Relaxed point defects in CaSi2O5 (C2/c)

Each is one defect in a periodic cell, named by the atoms that it adds and removes. Nearby atoms may have rearranged, and its site needn't be the most stable one. Unless it was free, the lattice is the bulk crystal's, which may come from another functional.

One interstitial F atom (Ca12FO60Si24, charge -1), loosely relaxed in r2SCAN:
97
Lattice="6.3549 -8.3927 -0.0092 2.5916 8.3927 -6.0278 3.7633 8.3927 6.0186" pbc="T T T"
Si 2.604 8.395 -6.008
O 8.332 -0.49 -4.508
Si 8.307 2.66 -4.505
O 5.117 3.692 -4.53
Si 5.14 6.824 -4.477
O 4.112 5.844 -3.667
O 7.35 1.692 -3.59
O 9.126 3.693 -3.563
O 6.017 -0.564 -3.52
O 2.749 3.627 -3.507
O 5.83 7.808 -3.353
Si 7.705 0.001 -2.969
Si 4.461 4.191 -3.024
Si 7.632 8.398 -3.006
O 9.385 0.557 -2.48
O 6.148 4.755 -2.468
O 8.034 6.689 -2.454
O 4.775 10.96 -2.467
O 8.034 -1.675 -2.363
O 4.803 2.519 -2.425
Si 3.78 1.577 -1.574
Ca 10.265 6.956 -1.611
Ca 6.989 -5.621 -1.502
Si 6.982 -2.611 -1.533
Ca 3.727 -1.427 -1.477
Ca 6.979 2.74 -1.466
O 3.806 4.693 -1.519
O 10.208 4.698 -1.512
Si 7.049 5.747 -1.546
Ca 3.971 6.97 -1.548
Si 3.879 9.974 -1.527
O 7.07 0.473 -1.436
O 7.267 8.859 -1.437
Ca 6.905 11.116 -1.413
O 5.01 9.133 -0.767
O 5.904 -1.671 -0.745
O 2.821 2.525 -0.657
O 9.181 10.911 -0.667
O 4.645 0.58 -0.643
O 9.23 2.495 -0.621
O 7.868 4.737 -0.561
O 6.106 6.721 -0.626
O 6.045 15.098 -0.608
O 7.776 -3.606 -0.512
O 10.983 8.958 -0.535
O 7.872 13.166 -0.533
Si 3.194 -4.19 0.004
Si 6.229 -0.013 0.001
Si 3.172 4.21 -0.003
Si 9.552 4.19 -0.024
Si 6.431 8.409 0.01
F 3.224 8.133 0.237
O 4.866 -4.77 0.522
O 1.75 -0.567 0.528
O 4.871 3.632 0.517
O 4.917 12.012 0.502
O 6.694 -6.707 0.637
O 6.611 1.66 0.641
O 3.51 5.828 0.612
O 9.88 5.885 0.612
O 8.044 7.842 0.629
O 3.548 -2.519 0.672
O 6.765 10.066 0.714
O 7.531 -0.795 0.843
Ca 5.879 -2.675 1.407
Si 8.899 -1.485 1.408
O 5.317 -0.432 1.426
Ca 2.546 1.435 1.5
Ca 8.755 1.424 1.533
Si 5.672 2.652 1.54
O 2.528 3.675 1.473
O 8.898 3.698 1.486
Ca 5.711 5.649 1.477
Si 8.922 6.832 1.536
O 5.621 7.912 1.455
Ca 8.972 9.829 1.469
Si 5.704 11.007 1.524
Ca 5.696 14.022 1.519
O 8.011 -2.559 2.396
O 7.914 5.879 2.4
O 4.658 10.074 2.366
O 4.684 1.736 2.466
O 6.564 3.652 2.463
O 3.291 7.807 2.607
Si 1.906 4.218 2.987
Si 8.252 4.208 3.001
Si 4.986 8.392 2.985
O 6.831 0.58 3.391
O 9.963 4.763 3.477
O 6.698 8.966 3.488
O 8.588 2.538 3.64
O 3.618 4.711 3.553
O 5.377 6.713 3.604
Si 7.576 1.561 4.479
O 7.613 4.703 4.518
Si 4.422 5.744 4.51
O 4.411 8.897 4.537

One interstitial F atom (Ca12FO60Si24, charge +1), loosely relaxed in r2SCAN:
97
Lattice="6.3549 -8.3927 -0.0092 2.5916 8.3927 -6.0278 3.7633 8.3927 6.0186" pbc="T T T"
O 8.369 -0.55 -4.625
Si 5.171 6.82 -4.557
Si 8.335 2.591 -4.53
O 5.174 3.692 -4.538
O 4.167 5.863 -3.693
O 7.351 1.62 -3.632
O 2.817 3.627 -3.57
O 9.157 3.595 -3.55
O 6.057 -0.575 -3.537
O 5.961 7.803 -3.519
Si 7.781 -0.057 -3.173
Si 4.51 4.224 -3.049
Si 7.662 8.377 -2.969
O 9.413 0.546 -2.581
O 6.214 4.76 -2.516
O 8.065 -1.661 -2.445
O 4.81 2.534 -2.4
O 8.027 6.703 -2.362
O 4.846 10.905 -2.407
Si 7.081 -2.636 -1.565
Si 3.615 1.761 -1.617
Ca 3.933 6.962 -1.569
Ca 6.852 -5.6 -1.46
Ca 3.811 -1.504 -1.544
F 7.263 0.455 -1.527
Ca 6.977 2.766 -1.499
O 3.876 4.733 -1.54
O 10.207 4.68 -1.54
Si 7.036 5.747 -1.504
Ca 10.221 6.943 -1.53
O 7.017 8.874 -1.488
Si 3.851 9.947 -1.541
Ca 7.012 11.138 -1.503
O 5.094 0.178 -0.803
O 2.641 2.71 -0.771
O 9.186 2.494 -0.683
O 6.056 15.101 -0.693
O 6.176 -1.721 -0.585
O 6.057 6.7 -0.617
O 11.07 8.958 -0.578
O 9.208 10.886 -0.645
O 7.871 13.147 -0.554
O 7.886 -3.575 -0.538
O 7.858 4.726 -0.539
O 4.662 8.955 -0.537
O 4.175 1.112 -0.198
Si 3.157 4.246 -0.045
Si 9.558 4.185 -0.041
Si 6.384 8.385 0.011
Si 6.473 -0.152 0.187
O 4.918 -4.818 0.49
O 1.756 -0.588 0.473
O 4.874 3.612 0.487
O 4.897 11.998 0.481
O 6.729 -6.757 0.623
O 3.574 -2.538 0.597
O 8.098 -0.548 0.556
O 6.687 1.588 0.587
O 3.556 5.895 0.601
O 9.912 5.87 0.593
O 8.09 7.834 0.552
O 6.718 10.055 0.624
Ca 5.765 13.983 1.42
Ca 5.709 -2.829 1.537
Si 8.941 -1.582 1.517
Ca 2.54 1.434 1.506
Ca 8.947 1.452 1.473
Si 5.696 2.594 1.465
O 2.55 3.705 1.477
O 8.929 3.692 1.469
Ca 5.736 5.608 1.472
Si 8.945 6.823 1.499
O 5.711 7.887 1.486
Ca 8.896 9.824 1.507
Si 5.724 11.017 1.488
O 5.688 -0.559 1.562
O 7.922 -2.527 2.363
O 4.753 1.662 2.421
O 6.573 3.611 2.405
O 7.936 5.866 2.362
O 4.733 10.082 2.381
O 3.389 7.831 2.497
Si 1.919 4.181 2.994
Si 8.238 4.176 2.953
Si 5.076 8.395 2.98
O 6.762 0.526 3.532
O 3.613 4.744 3.501
O 9.973 4.78 3.494
O 6.781 8.976 3.482
O 8.557 2.496 3.571
O 5.432 6.708 3.597
Si 7.597 1.541 4.489
O 7.617 4.65 4.479
Si 4.452 5.743 4.473
O 4.473 8.906 4.489
Si 6.966 4.169 5.99
Si 3.83 8.373 5.953

One interstitial F atom (Ca12FO60Si24, atomic moments summing to 0.9 μB), loosely relaxed in r2SCAN:
97
Lattice="6.3549 -8.3927 -0.0092 2.5916 8.3927 -6.0278 3.7633 8.3927 6.0186" pbc="T T T"
Si 2.604 8.391 -6.019
O 8.326 -0.498 -4.523
Si 8.303 2.635 -4.512
O 5.122 3.696 -4.523
Si 5.147 6.823 -4.505
O 4.138 5.862 -3.656
O 7.334 1.674 -3.609
O 6.005 -0.569 -3.514
O 2.765 3.627 -3.51
O 9.121 3.656 -3.549
O 5.933 7.825 -3.459
Si 7.703 -0.006 -2.999
Si 4.469 4.193 -3.016
Si 7.663 8.407 -2.965
O 9.382 0.566 -2.508
O 6.162 4.763 -2.475
O 8.035 -1.672 -2.369
O 4.816 2.516 -2.399
O 8.037 6.702 -2.437
O 4.796 10.95 -2.443
Si 3.779 1.581 -1.557
Ca 10.252 6.948 -1.569
Ca 6.985 -5.62 -1.501
Si 6.99 -2.61 -1.536
Ca 3.747 -1.441 -1.507
O 7.075 0.482 -1.459
Ca 7.016 2.762 -1.499
O 3.809 4.693 -1.512
O 10.205 4.695 -1.515
Si 7.051 5.751 -1.534
Ca 3.958 6.963 -1.548
Si 3.869 9.965 -1.529
O 7.212 8.882 -1.436
Ca 6.929 11.137 -1.43
O 5.946 -1.652 -0.711
O 4.946 9.06 -0.746
O 9.18 10.908 -0.657
O 4.622 0.568 -0.59
O 2.816 2.525 -0.645
O 9.233 2.493 -0.619
O 7.875 4.743 -0.555
O 6.098 6.719 -0.624
O 6.041 15.101 -0.617
O 7.782 -3.597 -0.506
O 10.994 8.955 -0.538
O 7.866 13.166 -0.534
Si 6.223 0.035 -0.067
Si 3.187 -4.199 0
Si 3.166 4.209 0.002
Si 9.558 4.191 -0.018
Si 6.419 8.402 0.02
F 9.448 -0.254 0.168
O 4.868 -4.78 0.521
O 1.742 -0.566 0.525
O 4.852 3.64 0.528
O 4.912 12.019 0.509
O 6.693 -6.717 0.628
O 3.556 -2.519 0.649
O 6.609 1.675 0.607
O 3.497 5.843 0.621
O 9.885 5.884 0.615
O 8.043 7.839 0.612
O 6.742 10.064 0.696
O 7.543 -0.675 0.902
Ca 5.812 -2.768 1.422
Si 8.903 -1.513 1.463
O 5.486 -0.477 1.451
Ca 2.524 1.442 1.51
Ca 8.778 1.453 1.539
Si 5.672 2.654 1.524
O 2.515 3.684 1.483
O 8.899 3.703 1.491
Ca 5.709 5.647 1.482
Si 8.918 6.829 1.53
O 5.618 7.911 1.461
Ca 8.942 9.828 1.485
Si 5.705 11.015 1.524
Ca 5.714 14.021 1.51
O 7.961 -2.549 2.386
O 4.704 1.693 2.429
O 7.907 5.876 2.392
O 4.67 10.076 2.373
O 6.558 3.64 2.464
O 3.297 7.815 2.597
Si 1.901 4.209 2.998
Si 8.249 4.207 3.001
Si 5.003 8.397 2.993
O 6.811 0.571 3.427
O 3.606 4.733 3.54
O 9.953 4.769 3.491
O 6.717 8.966 3.492
O 8.582 2.532 3.639
O 5.383 6.717 3.607
Si 7.581 1.562 4.493
O 7.608 4.696 4.516
Si 4.422 5.752 4.508
O 4.418 8.899 4.531
